Relaxed structures: KOsOBr4

Sheets with different numbers of (100) layers were taken from layered KOsOBr4, stacked as in the bulk. Indices refer to the conventional cell of the ordered crystal (C2/m). Each sheet stands free in vacuum, and its atoms and in-plane lattice relaxed.

KOsOBr4 (C2/m), spin-polarized, relaxed in rVV10 (our DFT code):
{"group": "C2/m", "cell": {"a": 12.983, "b": 3.745, "c": 7.701, "beta": 108.0}, "sites": [["Br", "4i", 0.1432, 0.5, 0.3371], ["Br", "4i", 0.1503, 0.5, 0.8092], ["K", "2a", 0, 0, 0], ["O", "2c", 0, 0, 0.5], ["Os", "2d", 0, 0.5, 0.5]]}

KOsOBr4 (C2/m), spin-polarized, relaxed in r2SCAN+rVV10 (our DFT code):
{"group": "C2/m", "cell": {"a": 13.119, "b": 3.692, "c": 7.68, "beta": 107.97}, "sites": [["Br", "4i", 0.1389, 0.5, 0.3393], ["Br", "4i", 0.146, 0.5, 0.803], ["K", "2a", 0, 0, 0], ["O", "2c", 0, 0, 0.5], ["Os", "2d", 0, 0.5, 0.5]]}

KOsOBr4 (C2/m), spin-polarized, relaxed in vdW-DF-cx (SIESTA) (doubtful):
{"group": "C2/m", "cell": {"a": 12.805, "b": 3.716, "c": 7.636, "beta": 107.91}, "sites": [["Br", "4i", 0.1446, 0.5, 0.3407], ["Br", "4i", 0.1504, 0.5, 0.8072], ["K", "2a", 0, 0, 0], ["O", "2c", 0, 0, 0.5], ["Os", "2d", 0, 0.5, 0.5]]}

A sheet of KOsOBr4 (C2/m), 1 layer, spin-polarized, relaxed in r2SCAN+D3(BJ) (our DFT code):
7
Lattice="3.6722 0 0 0 7.7249 0 0 0 16.7125" pbc="T T F"
Br 1.836 2.104 6.561
Br 1.836 5.621 6.561
K 0 0 8.356
O 0 3.862 8.356
Os 1.836 3.862 8.356
Br 1.836 2.104 10.151
Br 1.836 5.621 10.151

A sheet of KOsOBr4 (C2/m), 1 layer, spin-polarized, relaxed in rVV10 (our DFT code):
7
Lattice="3.7154 0 0 0 7.7134 0 0 0 16.7125" pbc="T T F"
Br 1.858 2.069 6.524
Br 1.858 5.644 6.524
K 0 0 8.356
O 0 3.857 8.356
Os 1.858 3.857 8.356
Br 1.858 2.069 10.189
Br 1.858 5.644 10.189

A sheet of KOsOBr4 (C2/m), 1 layer, spin-polarized, relaxed in r2SCAN+rVV10 (our DFT code):
7
Lattice="3.6688 0 0 0 7.6928 0 0 0 16.7125" pbc="T T F"
Br 1.834 2.091 6.562
Br 1.834 5.602 6.562
K 0 0 8.356
O 0 3.846 8.356
Os 1.834 3.846 8.356
Br 1.834 2.091 10.15
Br 1.834 5.602 10.15

A sheet of KOsOBr4 (C2/m), 1 layer, spin-polarized, relaxed in vdW-DF-cx (SIESTA):
7
Lattice="3.689 0 0 0 7.6298 0 0 0 16.7125" pbc="T T F"
Br 1.844 2.062 6.54
Br 1.844 5.568 6.54
K 0 0 8.356
O 0 3.815 8.356
Os 1.844 3.815 8.356
Br 1.844 2.062 10.172
Br 1.844 5.568 10.172

A sheet of KOsOBr4 (C2/m), 2 layers, spin-polarized, relaxed in r2SCAN+D3(BJ) (our DFT code):
14
Lattice="3.6783 0 0 0 7.7228 0 0 0 22.871" pbc="T T F"
Br 1.839 2.096 6.502
Br 1.839 5.611 6.519
O 0 3.848 8.307
Os 1.839 3.841 8.305
K 0 7.69 8.307
Br 1.839 2.057 10.05
Br 1.839 5.602 10.118
Br 0 0.112 12.753
Br 0 3.656 12.821
Os 0 1.873 14.566
O 1.839 1.865 14.563
K 1.839 5.746 14.564
Br 0 0.102 16.352
Br 0 3.618 16.369

A sheet of KOsOBr4 (C2/m), 2 layers, spin-polarized, relaxed in rVV10 (our DFT code):
14
Lattice="3.7263 0 0 0 7.708 0 0 0 22.871" pbc="T T F"
Br 1.863 2.064 6.499
Br 1.863 5.626 6.513
Os 1.863 3.833 8.346
K 0 7.672 8.312
O 0 3.842 8.351
Br 1.863 2.007 10.116
Br 1.863 5.632 10.189
Br 0 0.07 12.682
Br 0 3.696 12.755
Os 0 1.87 14.525
O 1.863 1.861 14.52
K 1.863 5.738 14.559
Br 0 0.076 16.358
Br 0 3.638 16.372

A sheet of KOsOBr4 (C2/m), 2 layers, spin-polarized, relaxed in r2SCAN+rVV10 (our DFT code):
14
Lattice="3.6759 0 0 0 7.6886 0 0 0 22.871" pbc="T T F"
Br 1.838 2.082 6.523
Br 1.838 5.589 6.538
O 0 3.831 8.33
Os 1.838 3.823 8.327
K 0 7.655 8.316
Br 1.838 2.039 10.071
Br 1.838 5.584 10.139
Br 0 0.104 12.732
Br 0 3.649 12.8
Os 0 1.865 14.544
O 1.838 1.857 14.541
K 1.838 5.722 14.555
Br 0 0.099 16.333
Br 0 3.606 16.348

A sheet of KOsOBr4 (C2/m), 2 layers, spin-polarized, relaxed in vdW-DF-cx (SIESTA):
14
Lattice="3.7005 0 0 0 7.6376 0 0 0 22.871" pbc="T T F"
Br 1.85 2.06 6.567
Br 1.85 5.555 6.574
O 0 3.809 8.399
Os 1.85 3.799 8.394
K 0 7.603 8.363
Br 1.85 2.011 10.151
Br 1.85 5.567 10.216
Br 0 0.083 12.655
Br 0 3.64 12.72
O 1.85 1.842 14.472
Os 0 1.852 14.477
K 1.85 5.685 14.508
Br 0 0.095 16.297
Br 0 3.591 16.304
